Relaxed crystal structures

SrSb2Te4 (I4/mmm), relaxed in r2SCAN:
{"group": "I4/mmm", "cell": {"a": 8.776, "c": 6.285}, "sites": [["Sr", "2a", 0, 0, 0], ["Sb", "4d", 0, 0.5, 0.25], ["Te", "8f", 0.25, 0.25, 0.25]]}

SrSb2Te4 (R-3m), relaxed in r2SCAN:
{"group": "R-3m", "cell": {"a": 4.422, "c": 43.993}, "sites": [["Sr", "3a", 0, 0, 0], ["Sb", "6c", 0, 0, 0.4257], ["Te", "6c", 0, 0, 0.129], ["Te", "6c", 0, 0, 0.286]]}

SrSb2Te4 (Pnma), relaxed in r2SCAN:
{"group": "Pnma", "cell": {"a": 13.813, "b": 4.389, "c": 16.082}, "sites": [["Sr", "4c", 0.769, 0.25, 0.6767], ["Sb", "4c", 0.4226, 0.25, 0.0957], ["Sb", "4c", 0.4433, 0.25, 0.607], ["Te", "4c", 0.1977, 0.25, 0.1611], ["Te", "4c", 0.124, 0.25, 0.4557], ["Te", "4c", 0.5458, 0.25, 0.7824], ["Te", "4c", 0.3988, 0.25, 0.4256]]}

SrSb2Te4 (P-3m1), relaxed in r2SCAN:
{"group": "P-3m1", "cell": {"a": 4.43, "c": 158.147}, "sites": [["Sr", "1a", 0, 0, 0], ["Te", "2d", "1/3", "2/3", 0.0129], ["Sr", "2d", "2/3", "1/3", 0.0258], ["Te", "2c", 0, 0, 0.0388], ["Sr", "2d", "1/3", "2/3", 0.0517], ["Te", "2d", "2/3", "1/3", 0.0646], ["Sr", "2c", 0, 0, 0.0775], ["Te", "2d", "1/3", "2/3", 0.0905], ["Sr", "2d", "2/3", "1/3", 0.1034], ["Te", "2c", 0, 0, 0.1163], ["Sr", "2d", "1/3", "2/3", 0.1292], ["Te", "2d", "2/3", "1/3", 0.1424], ["Sb", "2c", 0, 0, 0.1549], ["Te", "2d", "1/3", "2/3", 0.1651], ["Te", "2d", "2/3", "1/3", 0.1852], ["Sb", "2c", 0, 0, 0.1956], ["Te", "2d", "1/3", "2/3", 0.2078], ["Sb", "2d", "2/3", "1/3", 0.2201], ["Te", "2c", 0, 0, 0.2305], ["Te", "2d", "1/3", "2/3", 0.2499], ["Sb", "2d", "2/3", "1/3", 0.2603], ["Te", "2c", 0, 0, 0.2726], ["Sb", "2d", "1/3", "2/3", 0.2848], ["Te", "2d", "2/3", "1/3", 0.2952], ["Te", "2c", 0, 0, 0.3147], ["Sb", "2d", "1/3", "2/3", 0.325], ["Te", "2d", "2/3", "1/3", 0.3373], ["Sb", "2c", 0, 0, 0.3496], ["Te", "2d", "1/3", "2/3", 0.3599], ["Te", "2d", "2/3", "1/3", 0.3794], ["Sb", "2c", 0, 0, 0.3897], ["Te", "2d", "1/3", "2/3", 0.402], ["Sb", "2d", "2/3", "1/3", 0.4143], ["Te", "2c", 0, 0, 0.4246], ["Te", "2d", "1/3", "2/3", 0.444], ["Sb", "2d", "2/3", "1/3", 0.4544], ["Te", "2c", 0, 0, 0.4667], ["Sb", "2d", "1/3", "2/3", 0.479], ["Te", "2d", "2/3", "1/3", 0.4893]]}

SrSb2Te4 (C2/m), relaxed in r2SCAN:
{"group": "C2/m", "cell": {"a": 24.64, "b": 4.356, "c": 11.081, "beta": 117.97}, "sites": [["Sr", "4i", 0.5807, 0, 0.1742], ["Sb", "4i", 0.1467, 0, 0.8699], ["Sb", "4i", 0.2673, 0, 0.3482], ["Te", "4i", 0.7115, 0, 0.1395], ["Te", "4i", 0.6075, 0, 0.6723], ["Te", "4i", 0.1636, 0, 0.4233], ["Te", "4i", 0.0402, 0, 0.9091]]}

SrSb2Te4 (P21/m), relaxed in r2SCAN:
{"group": "P2_1/m", "cell": {"a": 12.822, "b": 4.418, "c": 10.867, "beta": 117.33}, "sites": [["Sr", "2e", 0.6885, 0.75, 0.1699], ["Sb", "2e", 0.794, 0.25, 0.8713], ["Sb", "2e", 0.0399, 0.25, 0.3485], ["Te", "2e", 0.9372, 0.75, 0.1375], ["Te", "2e", 0.7216, 0.75, 0.6711], ["Te", "2e", 0.8346, 0.25, 0.4222], ["Te", "2e", 0.5954, 0.25, 0.9185]]}

SrSb2Te4 (Pnma), relaxed in r2SCAN+rVV10:
{"group": "Pnma", "cell": {"a": 13.662, "b": 4.36, "c": 16}, "sites": [["Sr", "4c", 0.7677, 0.25, 0.677], ["Sb", "4c", 0.4242, 0.25, 0.0951], ["Sb", "4c", 0.4416, 0.25, 0.6068], ["Te", "4c", 0.2011, 0.25, 0.1606], ["Te", "4c", 0.1278, 0.25, 0.458], ["Te", "4c", 0.5411, 0.25, 0.7824], ["Te", "4c", 0.3994, 0.25, 0.4241]]}

PbSb2Te4 (P-3m1), no spin, relaxed in r2SCAN:
{"group": "P-3m1", "cell": {"a": 4.391, "c": 157.938}, "sites": [["Pb", "1a", 0, 0, 0], ["Te", "2d", "1/3", "2/3", 0.0126], ["Pb", "2d", "2/3", "1/3", 0.0251], ["Te", "2c", 0, 0, 0.0377], ["Pb", "2d", "1/3", "2/3", 0.0502], ["Te", "2d", "2/3", "1/3", 0.0628], ["Pb", "2c", 0, 0, 0.0754], ["Te", "2d", "1/3", "2/3", 0.0879], ["Pb", "2d", "2/3", "1/3", 0.1005], ["Te", "2c", 0, 0, 0.113], ["Pb", "2d", "1/3", "2/3", 0.1257], ["Te", "2d", "2/3", "1/3", 0.1383], ["Sb", "2c", 0, 0, 0.1507], ["Te", "2d", "1/3", "2/3", 0.161], ["Te", "2d", "2/3", "1/3", 0.1812], ["Sb", "2c", 0, 0, 0.1917], ["Te", "2d", "1/3", "2/3", 0.204], ["Sb", "2d", "2/3", "1/3", 0.2164], ["Te", "2c", 0, 0, 0.2269], ["Te", "2d", "1/3", "2/3", 0.2468], ["Sb", "2d", "2/3", "1/3", 0.2573], ["Te", "2c", 0, 0, 0.2696], ["Sb", "2d", "1/3", "2/3", 0.282], ["Te", "2d", "2/3", "1/3", 0.2925], ["Te", "2c", 0, 0, 0.3123], ["Sb", "2d", "1/3", "2/3", 0.3228], ["Te", "2d", "2/3", "1/3", 0.3352], ["Sb", "2c", 0, 0, 0.3476], ["Te", "2d", "1/3", "2/3", 0.3581], ["Te", "2d", "2/3", "1/3", 0.3779], ["Sb", "2c", 0, 0, 0.3884], ["Te", "2d", "1/3", "2/3", 0.4008], ["Sb", "2d", "2/3", "1/3", 0.4132], ["Te", "2c", 0, 0, 0.4237], ["Te", "2d", "1/3", "2/3", 0.4435], ["Sb", "2d", "2/3", "1/3", 0.454], ["Te", "2c", 0, 0, 0.4664], ["Sb", "2d", "1/3", "2/3", 0.4787], ["Te", "2d", "2/3", "1/3", 0.4892]]}

PbSb2Te4 (C2/m), no spin, relaxed in r2SCAN:
{"group": "C2/m", "cell": {"a": 25.162, "b": 4.346, "c": 10.865, "beta": 119.55}, "sites": [["Pb", "4i", 0.5918, 0, 0.1295], ["Sb", "4i", 0.1464, 0, 0.8611], ["Sb", "4i", 0.2725, 0, 0.3647], ["Te", "4i", 0.7147, 0, 0.1313], ["Te", "4i", 0.6052, 0, 0.6537], ["Te", "4i", 0.1635, 0, 0.412], ["Te", "4i", 0.0395, 0, 0.8902]]}

SrSb2Te4 (Cmcm), relaxed in r2SCAN:
{"group": "Cmcm", "cell": {"a": 4.414, "b": 14.43, "c": 15.248}, "sites": [["Sr", "4c", 0, 0.3894, 0.25], ["Sb", "8f", 0, 0.1342, 0.0687], ["Te", "4c", 0, 0.0539, 0.25], ["Te", "4b", 0, 0.5, 0], ["Te", "8f", 0, 0.2278, 0.6141]]}

SrSb2Te4 (P21/m), relaxed in r2SCAN:
{"group": "P2_1/m", "cell": {"a": 7.996, "b": 4.412, "c": 44.874, "beta": 89.65}, "sites": [["Sr", "2e", 0.0719, 0.25, 0.3235], ["Sr", "2e", 0.4134, 0.25, 0.4129], ["Sr", "2e", 0.751, 0.25, 0.5009], ["Sb", "2e", 0.0843, 0.25, 0.0828], ["Sb", "2e", 0.0834, 0.25, 0.5919], ["Sb", "2e", 0.0895, 0.25, 0.847], ["Sb", "2e", 0.7484, 0.25, 0.2289], ["Sb", "2e", 0.7577, 0.25, 0.9935], ["Sb", "2e", 0.7671, 0.25, 0.7568], ["Te", "2e", 0.0631, 0.25, 0.1966], ["Te", "2e", 0.071, 0.25, 0.4537], ["Te", "2e", 0.069, 0.25, 0.9603], ["Te", "2e", 0.0782, 0.25, 0.7244], ["Te", "2e", 0.3977, 0.25, 0.2767], ["Te", "2e", 0.4036, 0.25, 0.0406], ["Te", "2e", 0.4107, 0.25, 0.5442], ["Te", "2e", 0.4117, 0.25, 0.8049], ["Te", "2e", 0.7616, 0.25, 0.1162], ["Te", "2e", 0.7596, 0.25, 0.3723], ["Te", "2e", 0.7667, 0.25, 0.8802], ["Te", "2e", 0.7789, 0.25, 0.6293]]}

SrSb2Te4 (P21/m), no spin, relaxed in r2SCAN:
{"group": "P2_1/m", "cell": {"a": 7.905, "b": 4.416, "c": 44.707, "beta": 89.88}, "sites": [["Sr", "2e", 0.0754, 0.25, 0.3251], ["Sb", "2e", 0.4416, 0.25, 0.406], ["Sr", "2e", 0.7533, 0.25, 0.4987], ["Sb", "2e", 0.0843, 0.25, 0.0832], ["Sr", "2e", 0.0812, 0.25, 0.5874], ["Sb", "2e", 0.0861, 0.25, 0.846], ["Sb", "2e", 0.7516, 0.25, 0.2301], ["Sb", "2e", 0.7567, 0.25, 0.9934], ["Sb", "2e", 0.7614, 0.25, 0.7551], ["Te", "2e", 0.0688, 0.25, 0.1976], ["Te", "2e", 0.0938, 0.25, 0.4563], ["Te", "2e", 0.0718, 0.25, 0.96], ["Te", "2e", 0.0757, 0.25, 0.7223], ["Te", "2e", 0.4033, 0.25, 0.2787], ["Te", "2e", 0.4068, 0.25, 0.0409], ["Te", "2e", 0.4326, 0.25, 0.5476], ["Te", "2e", 0.4112, 0.25, 0.8037], ["Te", "2e", 0.7606, 0.25, 0.1172], ["Te", "2e", 0.7327, 0.25, 0.3691], ["Te", "2e", 0.7624, 0.25, 0.8798], ["Te", "2e", 0.7338, 0.25, 0.63]]}

SrSb2Te4 (P3121), relaxed in r2SCAN+rVV10:
{"group": "P3_121", "cell": {"a": 9.133, "c": 11.019}, "sites": [["Sr", "3a", 0.3315, 0, "1/3"], ["Sb", "6c", 0.1731, 0.6618, 0.0256], ["Te", "3b", 0.3448, 0, "5/6"], ["Te", "3b", 0.8103, 0, "5/6"], ["Te", "6c", 0.1777, 0.6624, 0.4984]]}
